Relaxed structures from a DFT study of Al substituting for Mo at the coincidence interface of tetragonal MoSi2(110) with Ti-terminated TiN(111)

They can include metastable forms and reference structures, such as a clean host or a free molecule. Learned potentials proposed many of the starting structures, and made any amorphous part.

A periodic cell (AlMo23N27Si48Ti36), relaxed in r2SCAN with the first 30 atoms held:
135
Lattice="9.0347 0 0 4.4959 7.8367 0 1.122 0.6498 23.1592" pbc="T T T"
N 4.575 0.824 18.735
N 7.619 0.826 18.731
N 10.599 6.022 18.735
N 1.582 0.815 18.808
N 3.077 3.427 18.798
N 6.093 3.426 18.796
N 9.101 3.43 18.808
N 4.576 6.045 18.796
N 7.597 6.046 18.795
Ti 10.593 7.781 19.708
Ti 4.598 2.538 19.904
Ti 7.581 2.529 19.942
Ti 9.111 5.201 19.949
Ti 12.098 5.189 19.904
Ti 7.618 7.779 19.949
Ti 13.574 7.781 19.942
Ti 10.602 2.553 20.034
Ti 6.102 5.18 20.008
Si 3.794 1.314 22.154
Si 8.425 1.292 22.162
Si 6.063 2.586 22.18
Si 10.635 5.101 22.154
Si 12.868 6.437 22.18
Si 8.304 6.455 22.191
Mo 10.596 7.782 22.228
Mo 3.839 3.869 22.322
Mo 8.341 3.868 22.303
Mo 6.079 7.775 22.303
Si 10.629 2.568 22.502
Si 6.068 5.16 22.481
Mo 3.846 1.248 1.345
Si 6.103 2.561 1.343
Si 8.348 3.867 1.341
Mo 10.604 5.179 1.345
Si 3.831 6.483 1.343
Si 8.36 6.487 1.292
Si 6.081 7.782 1.341
Si 10.592 7.78 1.286
Mo 8.346 1.246 1.386
Si 1.606 2.576 1.411
Si 3.812 3.853 1.403
Mo 6.106 5.182 1.381
Si 2.733 0.605 3.611
Si 7.233 0.602 3.621
Si 4.959 1.892 3.608
Si 9.47 1.898 3.627
Mo 2.707 3.213 3.63
Mo 7.225 3.213 3.631
Si 4.983 4.531 3.619
Si 9.492 4.534 3.612
Si 7.215 5.825 3.609
Si 11.716 5.824 3.608
Mo 4.955 7.133 3.631
Mo 9.475 7.133 3.613
Si 3.818 3.857 5.847
Si 8.368 6.492 5.841
Mo 3.84 1.258 5.884
Mo 8.357 1.253 5.893
Si 6.107 2.566 5.888
Si 10.631 2.57 5.891
Si 8.342 3.863 5.887
Mo 6.093 5.175 5.883
Mo 10.609 5.17 5.884
Si 12.872 6.485 5.888
Si 6.074 7.778 5.887
Si 10.581 7.774 5.883
Si 4.931 4.502 8.036
Si 7.253 0.614 8.113
Si 9.455 1.889 8.1
Mo 2.729 3.226 8.137
Si 7.261 5.852 8.061
Mo 9.463 7.127 8.122
Si 2.721 0.6 8.174
Si 4.964 1.906 8.18
Mo 7.204 3.243 8.185
Si 9.481 4.527 8.174
Si 11.73 5.823 8.18
Mo 4.97 7.1 8.185
Al 6.096 5.177 10.083
Si 10.582 2.543 10.162
Si 10.608 7.79 10.193
Mo 8.349 1.249 10.344
Mo 3.845 1.24 10.379
Mo 10.596 5.183 10.379
Si 6.139 2.487 10.589
Si 8.436 3.767 10.613
Si 8.379 6.499 10.579
Si 12.818 6.552 10.59
Si 6.037 7.908 10.613
Si 3.675 3.774 10.654
Ti 10.622 2.565 12.65
Ti 6.085 5.17 12.713
Ti 10.576 7.771 12.679
Ti 4.59 2.567 12.787
Ti 7.598 2.578 12.805
Ti 9.085 5.169 12.781
Ti 12.118 5.169 12.787
Ti 7.576 7.773 12.78
Ti 13.624 7.773 12.805
N 3.077 1.689 13.905
N 6.099 1.69 13.899
N 9.118 1.694 13.904
N 4.6 4.31 13.919
N 7.579 4.312 13.919
N 10.604 4.293 13.905
N 6.084 6.893 13.919
N 9.086 6.908 13.905
N 12.108 6.914 13.899
Ti 1.581 0.827 15.106
Ti 4.608 0.812 15.073
Ti 7.591 0.81 15.082
Ti 3.075 3.427 15.097
Ti 6.089 3.44 15.116
Ti 9.112 3.424 15.106
Ti 4.586 6.034 15.116
Ti 7.581 6.036 15.113
Ti 10.604 6.057 15.073
N 4.576 2.565 16.34
N 7.613 2.567 16.342
N 10.611 2.558 16.343
N 9.098 5.158 16.341
N 12.109 5.157 16.34
N 7.573 7.789 16.341
N 10.595 7.782 16.311
N 13.623 7.79 16.342
N 6.091 5.173 16.37
Ti 6.1 1.705 17.544
Ti 9.075 6.901 17.543
Ti 12.121 6.908 17.544
Ti 3.085 1.689 17.584
Ti 9.106 1.687 17.595
Ti 4.596 4.307 17.613
Ti 7.587 4.301 17.629
Ti 10.608 4.299 17.584
Ti 6.079 6.906 17.629

A periodic cell (AlMo23N27Si48Ti36), relaxed in r2SCAN with the first 30 atoms held:
135
Lattice="9.0347 0 0 4.4959 7.8367 0 1.122 0.6498 23.1592" pbc="T T T"
N 4.575 0.824 18.735
N 7.619 0.826 18.731
N 10.599 6.022 18.735
N 1.582 0.815 18.808
N 3.077 3.427 18.798
N 6.093 3.426 18.796
N 9.101 3.43 18.808
N 4.576 6.045 18.796
N 7.597 6.046 18.795
Ti 10.593 7.781 19.708
Ti 4.598 2.538 19.904
Ti 7.581 2.529 19.942
Ti 9.111 5.201 19.949
Ti 12.098 5.189 19.904
Ti 7.618 7.779 19.949
Ti 13.574 7.781 19.942
Ti 10.602 2.553 20.034
Ti 6.102 5.18 20.008
Si 3.794 1.314 22.154
Si 8.425 1.292 22.162
Si 6.063 2.586 22.18
Si 10.635 5.101 22.154
Si 12.868 6.437 22.18
Si 8.304 6.455 22.191
Mo 10.596 7.782 22.228
Mo 3.839 3.869 22.322
Mo 8.341 3.868 22.303
Mo 6.079 7.775 22.303
Si 10.629 2.568 22.502
Si 6.068 5.16 22.481
Mo 3.845 1.248 1.35
Si 6.102 2.56 1.346
Si 8.346 3.866 1.343
Mo 10.604 5.177 1.348
Si 3.833 6.482 1.344
Si 8.358 6.486 1.296
Si 6.082 7.779 1.345
Si 10.589 7.778 1.29
Mo 8.345 1.245 1.387
Si 1.608 2.574 1.415
Si 3.814 3.852 1.407
Mo 6.106 5.18 1.386
Si 2.733 0.601 3.617
Si 7.232 0.6 3.622
Si 4.958 1.891 3.615
Si 9.47 1.895 3.627
Mo 2.71 3.21 3.642
Mo 7.225 3.209 3.636
Si 4.984 4.529 3.638
Si 9.49 4.532 3.607
Si 7.21 5.82 3.633
Si 11.716 5.82 3.606
Mo 4.955 7.131 3.636
Mo 9.47 7.13 3.625
Mo 8.357 1.249 5.886
Mo 3.842 1.251 5.916
Si 6.111 2.573 5.899
Si 10.627 2.562 5.877
Si 3.837 3.863 5.886
Si 8.329 3.859 5.885
Mo 6.091 5.171 5.906
Mo 10.608 5.168 5.893
Si 8.351 6.478 5.879
Si 12.885 6.48 5.884
Si 6.07 7.764 5.897
Si 10.582 7.772 5.869
Si 7.248 0.617 8.107
Si 9.465 1.877 8.096
Mo 2.715 3.225 8.146
Si 9.48 4.503 8.111
Si 11.737 5.829 8.098
Si 2.708 0.586 8.167
Si 4.974 1.912 8.167
Mo 7.238 3.23 8.184
Si 4.969 4.515 8.222
Si 7.207 5.819 8.216
Mo 4.939 7.105 8.187
Mo 9.467 7.106 8.16
Si 10.611 2.456 10.177
Si 10.587 7.915 10.206
Mo 8.353 1.249 10.332
Mo 3.84 1.249 10.353
Mo 6.089 5.169 10.437
Al 10.596 5.225 10.402
Si 6.12 2.553 10.525
Si 3.77 3.783 10.517
Si 8.367 3.768 10.545
Si 8.339 6.539 10.498
Si 12.899 6.557 10.533
Si 6.054 7.836 10.551
Ti 10.624 2.548 12.643
Ti 9.046 5.19 12.68
Ti 12.161 5.177 12.678
Ti 7.574 7.764 12.749
Ti 10.584 7.78 12.673
Ti 4.607 2.589 12.753
Ti 7.583 2.586 12.785
Ti 13.629 7.77 12.785
Ti 6.089 5.179 12.97
N 10.607 4.293 13.839
N 3.09 1.688 13.877
N 6.091 1.681 13.886
N 9.106 1.696 13.883
N 4.562 4.3 13.937
N 7.612 4.299 13.94
N 6.085 6.93 13.945
N 9.093 6.911 13.881
N 12.104 6.917 13.88
Ti 10.605 6.033 15.025
Ti 1.577 0.82 15.099
Ti 4.596 0.818 15.059
Ti 7.598 0.817 15.07
Ti 3.082 3.44 15.079
Ti 6.085 3.419 15.139
Ti 9.1 3.44 15.088
Ti 4.554 6.044 15.128
Ti 7.612 6.051 15.13
N 4.567 2.562 16.335
N 7.62 2.563 16.337
N 10.61 2.564 16.337
N 9.109 5.159 16.333
N 12.098 5.157 16.333
N 7.576 7.798 16.34
N 10.594 7.779 16.297
N 13.618 7.798 16.342
N 6.09 5.175 16.38
Ti 6.099 1.705 17.544
Ti 9.079 6.9 17.542
Ti 12.119 6.908 17.539
Ti 3.087 1.689 17.58
Ti 9.105 1.687 17.59
Ti 4.591 4.305 17.617
Ti 7.59 4.298 17.63
Ti 10.609 4.304 17.573
Ti 6.08 6.909 17.634

A periodic cell (AlMo23N27Si48Ti36), relaxed in r2SCAN with the first 30 atoms held:
135
Lattice="9.0347 0 0 4.4959 7.8367 0 1.122 0.6498 23.1592" pbc="T T T"
N 4.575 0.824 18.735
N 7.619 0.826 18.731
N 10.599 6.022 18.735
N 1.582 0.815 18.808
N 3.077 3.427 18.798
N 6.093 3.426 18.796
N 9.101 3.43 18.808
N 4.576 6.045 18.796
N 7.597 6.046 18.795
Ti 10.593 7.781 19.708
Ti 4.598 2.538 19.904
Ti 7.581 2.529 19.942
Ti 9.111 5.201 19.949
Ti 12.098 5.189 19.904
Ti 7.618 7.779 19.949
Ti 13.574 7.781 19.942
Ti 10.602 2.553 20.034
Ti 6.102 5.18 20.008
Si 3.794 1.314 22.154
Si 8.425 1.292 22.162
Si 6.063 2.586 22.18
Si 10.635 5.101 22.154
Si 12.868 6.437 22.18
Si 8.304 6.455 22.191
Mo 10.596 7.782 22.228
Mo 3.839 3.869 22.322
Mo 8.341 3.868 22.303
Mo 6.079 7.775 22.303
Si 10.629 2.568 22.502
Si 6.068 5.16 22.481
Mo 3.847 1.251 1.345
Si 6.104 2.564 1.348
Si 8.349 3.87 1.345
Mo 10.606 5.18 1.345
Si 3.834 6.485 1.348
Si 8.36 6.488 1.298
Si 6.083 7.782 1.346
Si 10.592 7.781 1.291
Mo 8.347 1.248 1.387
Si 1.608 2.578 1.416
Si 3.816 3.856 1.409
Mo 6.108 5.184 1.383
Si 2.736 0.607 3.615
Si 7.239 0.607 3.628
Si 4.962 1.897 3.612
Si 9.471 1.9 3.633
Mo 2.712 3.218 3.637
Mo 7.227 3.219 3.633
Si 4.988 4.536 3.639
Si 9.494 4.538 3.615
Si 7.214 5.826 3.632
Si 11.72 5.827 3.613
Mo 4.96 7.134 3.633
Mo 9.475 7.135 3.618
Mo 3.847 1.261 5.885
Mo 8.363 1.259 5.891
Si 6.115 2.576 5.892
Si 10.637 2.576 5.884
Si 3.839 3.871 5.884
Si 8.342 3.867 5.891
Mo 6.097 5.179 5.918
Mo 10.613 5.177 5.885
Si 8.357 6.488 5.874
Si 12.882 6.491 5.893
Si 6.075 7.78 5.891
Si 10.583 7.778 5.873
Si 7.244 0.611 8.124
Si 9.479 1.906 8.119
Mo 2.73 3.229 8.12
Mo 9.463 7.129 8.12
Si 2.725 0.61 8.154
Si 4.975 1.911 8.156
Mo 7.234 3.218 8.19
Si 4.972 4.529 8.21
Si 9.49 4.529 8.155
Si 7.222 5.832 8.204
Si 11.738 5.833 8.156
Mo 4.961 7.143 8.19
Si 10.644 2.58 10.172
Si 10.571 7.772 10.193
Al 8.332 1.242 10.432
Mo 3.853 1.258 10.357
Mo 6.103 5.185 10.421
Mo 10.614 5.184 10.357
Si 6.093 2.609 10.513
Si 3.77 3.831 10.53
Si 8.367 3.861 10.522
Si 8.393 6.509 10.505
Si 12.898 6.457 10.512
Si 6.083 7.807 10.522
Ti 10.641 2.576 12.643
Ti 4.597 2.578 12.746
Ti 7.573 2.577 12.746
Ti 9.063 5.176 12.738
Ti 12.131 5.17 12.745
Ti 7.57 7.751 12.737
Ti 10.575 7.77 12.671
Ti 13.611 7.753 12.745
Ti 6.086 5.172 12.963
N 9.121 1.696 13.85
N 3.085 1.685 13.873
N 6.084 1.682 13.883
N 4.564 4.289 13.94
N 7.61 4.287 13.932
N 10.604 4.303 13.873
N 6.077 6.933 13.932
N 9.091 6.912 13.887
N 12.094 6.906 13.883
Ti 7.602 0.816 15.044
Ti 1.569 0.814 15.091
Ti 4.595 0.819 15.056
Ti 3.075 3.427 15.093
Ti 6.092 3.412 15.125
Ti 9.094 3.421 15.091
Ti 7.598 6.046 15.139
Ti 10.604 6.043 15.057
Ti 4.564 6.051 15.125
N 4.571 2.558 16.338
N 7.615 2.557 16.337
N 10.607 2.556 16.339
N 9.104 5.153 16.336
N 12.101 5.157 16.338
N 7.572 7.797 16.336
N 10.592 7.781 16.298
N 13.615 7.798 16.337
N 6.088 5.172 16.378
Ti 6.101 1.703 17.54
Ti 9.074 6.901 17.542
Ti 12.12 6.91 17.54
Ti 3.084 1.688 17.58
Ti 9.104 1.685 17.585
Ti 4.591 4.304 17.619
Ti 7.591 4.3 17.632
Ti 10.606 4.299 17.58
Ti 6.08 6.909 17.632

A periodic cell (AlMo23N27Si48Ti36), relaxed in r2SCAN with the first 30 atoms held:
135
Lattice="9.0347 0 0 4.4959 7.8367 0 1.122 0.6498 23.1592" pbc="T T T"
N 4.575 0.824 18.735
N 7.619 0.826 18.731
N 10.599 6.022 18.735
N 1.582 0.815 18.808
N 3.077 3.427 18.798
N 6.093 3.426 18.796
N 9.101 3.43 18.808
N 4.576 6.045 18.796
N 7.597 6.046 18.795
Ti 10.593 7.781 19.708
Ti 4.598 2.538 19.904
Ti 7.581 2.529 19.942
Ti 9.111 5.201 19.949
Ti 12.098 5.189 19.904
Ti 7.618 7.779 19.949
Ti 13.574 7.781 19.942
Ti 10.602 2.553 20.034
Ti 6.102 5.18 20.008
Si 3.794 1.314 22.154
Si 8.425 1.292 22.162
Si 6.063 2.586 22.18
Si 10.635 5.101 22.154
Si 12.868 6.437 22.18
Si 8.304 6.455 22.191
Mo 10.596 7.782 22.228
Mo 3.839 3.869 22.322
Mo 8.341 3.868 22.303
Mo 6.079 7.775 22.303
Si 10.629 2.568 22.502
Si 6.068 5.16 22.481
Mo 3.842 1.253 1.345
Si 6.099 2.567 1.339
Si 8.344 3.873 1.338
Mo 10.6 5.183 1.345
Si 3.828 6.488 1.333
Si 8.355 6.491 1.288
Si 6.078 7.785 1.333
Si 10.586 7.785 1.282
Mo 8.34 1.255 1.385
Si 1.605 2.583 1.407
Si 3.81 3.859 1.4
Mo 6.104 5.183 1.383
Si 2.726 0.614 3.601
Si 7.221 0.609 3.604
Si 4.949 1.902 3.605
Si 9.467 1.911 3.609
Mo 2.704 3.225 3.629
Mo 7.216 3.226 3.648
Si 4.974 4.543 3.622
Si 9.487 4.546 3.607
Si 7.206 5.836 3.615
Si 11.71 5.833 3.599
Mo 4.949 7.142 3.611
Mo 9.463 7.14 3.611
Si 12.875 6.511 5.847
Si 6.047 7.788 5.845
Mo 3.823 1.263 5.878
Mo 8.347 1.269 5.861
Si 6.086 2.584 5.889
Si 10.619 2.581 5.861
Si 3.827 3.885 5.867
Si 8.334 3.888 5.887
Mo 6.075 5.199 5.904
Mo 10.609 5.189 5.878
Si 8.338 6.496 5.857
Si 10.573 7.787 5.852
Si 2.742 0.622 8.145
Si 7.216 0.662 8.075
Si 9.432 1.946 8.066
Mo 2.712 3.229 8.116
Si 11.7 5.814 8.149
Mo 9.454 7.134 8.117
Si 4.954 1.908 8.16
Mo 7.212 3.232 8.157
Si 4.974 4.475 8.205
Si 9.483 4.534 8.161
Si 7.246 5.792 8.201
Al 4.966 7.116 8.339
Si 10.587 2.539 10.159
Si 10.624 7.793 10.186
Mo 8.364 1.225 10.293
Mo 3.838 1.25 10.357
Mo 6.056 5.226 10.376
Mo 10.606 5.186 10.359
Si 6.118 2.535 10.504
Si 3.741 3.826 10.546
Si 8.399 3.81 10.527
Si 8.377 6.513 10.516
Si 12.808 6.523 10.666
Si 6.068 7.903 10.695
Ti 10.634 2.551 12.629
Ti 4.608 2.573 12.744
Ti 9.079 5.168 12.744
Ti 10.599 7.755 12.665
Ti 7.589 2.577 12.771
Ti 12.14 5.16 12.781
Ti 7.588 7.754 12.782
Ti 13.617 7.766 12.83
Ti 6.092 5.17 12.931
N 3.093 1.683 13.883
N 6.099 1.681 13.889
N 9.112 1.691 13.885
N 4.579 4.286 13.941
N 7.616 4.285 13.931
N 10.604 4.294 13.879
N 9.104 6.899 13.905
N 12.103 6.9 13.927
N 6.088 6.923 13.953
Ti 1.584 0.816 15.119
Ti 4.605 0.813 15.058
Ti 7.596 0.811 15.08
Ti 3.087 3.42 15.098
Ti 6.092 3.421 15.128
Ti 9.104 3.417 15.098
Ti 4.575 6.036 15.143
Ti 7.601 6.036 15.134
Ti 10.604 6.041 15.067
N 4.575 2.556 16.34
N 7.618 2.559 16.343
N 10.612 2.557 16.346
N 9.106 5.152 16.344
N 12.105 5.151 16.346
N 7.579 7.791 16.343
N 10.595 7.778 16.306
N 13.62 7.795 16.349
N 6.094 5.167 16.383
Ti 6.101 1.703 17.543
Ti 9.078 6.902 17.546
Ti 12.122 6.907 17.548
Ti 3.086 1.688 17.583
Ti 9.11 1.687 17.594
Ti 4.594 4.304 17.62
Ti 7.591 4.298 17.632
Ti 10.608 4.297 17.582
Ti 6.081 6.906 17.636

A periodic cell (AlMo23N27Si48Ti36), relaxed in r2SCAN with the first 30 atoms held:
135
Lattice="9.0347 0 0 4.4959 7.8367 0 1.122 0.6498 23.1592" pbc="T T T"
N 4.575 0.824 18.735
N 7.619 0.826 18.731
N 10.599 6.022 18.735
N 1.582 0.815 18.808
N 3.077 3.427 18.798
N 6.093 3.426 18.796
N 9.101 3.43 18.808
N 4.576 6.045 18.796
N 7.597 6.046 18.795
Ti 10.593 7.781 19.708
Ti 4.598 2.538 19.904
Ti 7.581 2.529 19.942
Ti 9.111 5.201 19.949
Ti 12.098 5.189 19.904
Ti 7.618 7.779 19.949
Ti 13.574 7.781 19.942
Ti 10.602 2.553 20.034
Ti 6.102 5.18 20.008
Si 3.794 1.314 22.154
Si 8.425 1.292 22.162
Si 6.063 2.586 22.18
Si 10.635 5.101 22.154
Si 12.868 6.437 22.18
Si 8.304 6.455 22.191
Mo 10.596 7.782 22.228
Mo 3.839 3.869 22.322
Mo 8.341 3.868 22.303
Mo 6.079 7.775 22.303
Si 10.629 2.568 22.502
Si 6.068 5.16 22.481
Mo 3.846 1.253 1.349
Si 6.105 2.564 1.339
Si 8.35 3.868 1.337
Mo 10.609 5.176 1.349
Si 3.835 6.483 1.339
Si 8.361 6.487 1.285
Si 6.083 7.782 1.337
Si 10.593 7.781 1.276
Mo 8.349 1.248 1.387
Si 1.611 2.578 1.412
Si 3.815 3.855 1.405
Mo 6.107 5.182 1.383
Si 2.733 0.602 3.602
Si 7.242 0.607 3.607
Si 4.967 1.897 3.601
Si 9.473 1.899 3.626
Mo 7.229 3.216 3.626
Si 4.99 4.535 3.635
Si 9.49 4.535 3.602
Si 7.21 5.821 3.611
Si 11.725 5.829 3.601
Mo 4.96 7.134 3.626
Mo 9.475 7.133 3.603
Mo 2.714 3.217 3.659
Si 8.349 6.481 5.8
Si 10.596 7.782 5.812
Mo 3.857 1.245 5.896
Mo 8.357 1.253 5.871
Si 6.114 2.577 5.883
Si 10.626 2.567 5.883
Si 3.851 3.875 5.889
Si 8.342 3.868 5.885
Mo 6.107 5.182 5.894
Mo 10.607 5.19 5.896
Si 12.886 6.485 5.882
Si 6.08 7.775 5.885
Si 7.266 0.621 8.11
Si 9.455 1.889 8.095
Mo 2.725 3.224 8.124
Al 9.428 7.105 8.099
Si 2.683 0.641 8.165
Si 4.958 1.962 8.156
Mo 7.222 3.217 8.16
Si 4.984 4.532 8.226
Si 9.499 4.473 8.166
Si 7.19 5.81 8.22
Si 11.777 5.788 8.155
Mo 4.956 7.128 8.16
Si 10.591 2.546 10.176
Si 10.606 7.788 10.212
Mo 3.868 1.226 10.326
Mo 8.347 1.247 10.335
Mo 10.595 5.21 10.325
Mo 6.11 5.184 10.436
Si 6.128 2.528 10.524
Si 3.767 3.828 10.524
Si 12.85 6.522 10.524
Si 8.406 3.81 10.556
Si 8.388 6.504 10.605
Si 6.06 7.859 10.555
Ti 10.611 2.56 12.636
Ti 4.599 2.587 12.742
Ti 12.14 5.167 12.742
Ti 10.571 7.769 12.678
Ti 7.582 2.575 12.781
Ti 9.057 5.173 12.765
Ti 7.567 7.748 12.766
Ti 13.613 7.762 12.781
Ti 6.085 5.171 12.964
N 3.083 1.691 13.868
N 6.089 1.687 13.891
N 9.107 1.688 13.881
N 4.563 4.288 13.941
N 7.604 4.288 13.946
N 10.608 4.298 13.868
N 6.076 6.928 13.946
N 9.083 6.907 13.908
N 12.1 6.907 13.892
Ti 1.577 0.815 15.103
Ti 4.596 0.816 15.059
Ti 7.595 0.812 15.064
Ti 3.075 3.427 15.092
Ti 6.084 3.415 15.137
Ti 9.1 3.427 15.103
Ti 4.562 6.042 15.138
Ti 7.597 6.046 15.142
Ti 10.602 6.045 15.058
N 4.567 2.559 16.341
N 7.615 2.558 16.342
N 10.609 2.557 16.343
N 9.104 5.154 16.343
N 12.099 5.153 16.341
N 7.573 7.797 16.344
N 10.592 7.78 16.303
N 13.616 7.797 16.342
N 6.087 5.171 16.386
Ti 6.098 1.703 17.543
Ti 9.074 6.901 17.546
Ti 12.118 6.908 17.542
Ti 3.084 1.689 17.582
Ti 9.105 1.686 17.589
Ti 4.591 4.304 17.619
Ti 7.588 4.298 17.635
Ti 10.608 4.3 17.582
Ti 6.078 6.907 17.635

A slab (AlMo23N27Si48Ti36, net moment 5.3 μB), relaxed in r2SCAN with the first 30 atoms held:
135
Lattice="9.0347 0 0 4.4959 7.8367 0 0 0 33.79" pbc="T T F"
N 1.582 0.814 12.535
N 4.575 0.823 12.461
N 7.62 0.825 12.458
N 3.077 3.426 12.525
N 6.094 3.425 12.522
N 9.102 3.429 12.535
N 4.577 6.044 12.522
N 7.598 6.045 12.522
N 10.599 6.021 12.461
Ti 10.594 7.78 13.434
Ti 4.599 2.537 13.63
Ti 3.063 5.188 13.63
Ti 7.581 2.528 13.669
Ti 6.103 5.179 13.734
Ti 9.111 5.2 13.676
Ti 4.539 7.78 13.669
Ti 7.618 7.778 13.676
Ti 1.567 2.552 13.761
Si 3.794 1.313 15.881
Si 8.425 1.291 15.889
Si 6.064 2.585 15.906
Si 10.635 5.1 15.881
Si 3.833 6.436 15.906
Si 8.305 6.454 15.917
Mo 3.84 3.868 16.049
Mo 8.342 3.867 16.03
Mo 6.08 7.774 16.03
Mo 10.596 7.781 15.954
Si 1.594 2.567 16.229
Si 6.069 5.159 16.208
Ti 1.579 2.559 6.5
Ti 4.592 2.563 6.502
Ti 7.602 2.562 6.502
Ti 3.082 5.17 6.502
Ti 6.09 5.171 6.503
Ti 9.098 5.17 6.502
Ti 4.58 7.781 6.502
Ti 7.586 7.781 6.502
Ti 10.6 7.783 6.502
N 3.084 1.689 7.608
N 6.099 1.69 7.604
N 9.113 1.689 7.609
N 4.586 4.3 7.611
N 7.597 4.3 7.611
N 10.608 4.297 7.608
N 6.084 6.913 7.611
N 9.094 6.911 7.606
N 12.109 6.911 7.605
Ti 1.583 0.816 8.826
Ti 4.592 0.818 8.803
Ti 7.609 0.818 8.803
Ti 3.081 3.428 8.821
Ti 6.093 3.43 8.82
Ti 9.105 3.429 8.826
Ti 4.581 6.041 8.82
Ti 7.59 6.04 8.82
Ti 10.603 6.038 8.803
N 10.598 7.782 10.043
N 1.576 2.557 10.073
N 4.581 2.565 10.065
N 7.611 2.565 10.067
N 3.078 5.159 10.065
N 6.091 5.172 10.085
N 9.097 5.159 10.065
N 4.586 7.787 10.067
N 7.576 7.786 10.065
Ti 3.088 1.688 11.315
Ti 6.101 1.703 11.27
Ti 9.103 1.684 11.322
Ti 4.595 4.305 11.335
Ti 10.609 4.301 11.315
Ti 9.075 6.901 11.271
Ti 12.122 6.907 11.27
Ti 7.588 4.3 11.35
Ti 6.08 6.905 11.35
Si 2.709 0.594 18.232
Si 7.219 0.592 18.178
Mo 4.968 1.898 18.233
Si 7.225 3.209 18.233
Si 9.472 4.516 18.232
Mo 11.727 5.827 18.232
Si 4.953 7.132 18.233
Si 9.482 7.136 18.183
Mo 9.468 1.895 18.273
Si 2.727 3.224 18.303
Si 4.935 4.502 18.292
Mo 7.229 5.831 18.269
Si 3.854 1.253 20.503
Si 8.358 1.252 20.521
Si 1.558 2.546 20.526
Si 6.083 2.542 20.5
Mo 3.829 3.862 20.524
Mo 8.349 3.86 20.519
Si 6.102 5.178 20.512
Si 10.614 5.181 20.503
Si 3.806 6.474 20.5
Si 8.34 6.474 20.505
Mo 6.077 7.783 20.519
Mo 10.598 7.782 20.505
Si 2.701 0.594 22.776
Si 7.215 0.589 22.778
Mo 4.965 1.904 22.778
Mo 9.481 1.902 22.801
Si 2.712 3.214 22.788
Si 7.23 3.212 22.775
Si 4.942 4.506 22.763
Si 9.469 4.509 22.776
Mo 7.215 5.823 22.761
Mo 11.732 5.82 22.778
Si 4.958 7.134 22.775
Si 9.49 7.14 22.753
Mo 3.851 3.874 25.029
Si 6.085 5.168 24.954
Si 8.344 6.477 24.953
Mo 10.577 7.77 25.028
Si 3.852 1.261 25.069
Si 8.366 1.257 25.064
Si 1.563 2.549 25.065
Si 6.08 2.545 25.069
Mo 8.335 3.886 25.054
Si 10.62 5.175 25.068
Si 3.807 6.469 25.069
Mo 6.093 7.757 25.054
Mo 4.966 1.902 27.209
Mo 9.482 1.904 27.198
Al 7.214 5.822 27.195
Mo 11.732 5.822 27.209
Si 7.192 0.576 27.331
Si 2.662 0.697 27.348
Si 7.268 3.11 27.347
Si 2.74 3.231 27.332
Si 9.539 4.425 27.347
Si 4.891 4.476 27.323
Si 4.889 7.22 27.347
Si 9.536 7.166 27.321
